Relaxed crystal structures

CaLaNi2N2 (P-4m2), relaxed in r2SCAN:
{"group": "P-4m2", "cell": {"a": 3.619, "c": 7.125}, "sites": [["Ca", "1a", 0, 0, 0], ["La", "1d", 0, 0, 0.5], ["Ni", "2f", 0.5, 0.5, 0.2423], ["N", "2g", 0, 0.5, 0.244]]}

Ni2CuCdN (P4/mmm), relaxed in r2SCAN:
{"group": "P4/mmm", "cell": {"a": 3.836, "c": 3.892}, "sites": [["Cd", "1a", 0, 0, 0], ["N", "1d", 0.5, 0.5, 0.5], ["Cu", "1c", 0.5, 0.5, 0], ["Ni", "2e", 0, 0.5, 0.5]]}

Ni3TlN (Pm-3m), relaxed in PBEsol:
{"group": "Pm-3m", "cell": {"a": 3.851}, "sites": [["Tl", "1a", 0, 0, 0], ["N", "1b", 0.5, 0.5, 0.5], ["Ni", "3c", 0, 0.5, 0.5]]}

SrNiN (P4/mmm), relaxed in r2SCAN:
{"group": "P4/mmm", "cell": {"a": 3.825, "c": 3.498}, "sites": [["Sr", "1c", 0.5, 0.5, 0], ["N", "1a", 0, 0, 0], ["Ni", "1b", 0, 0, 0.5]]}
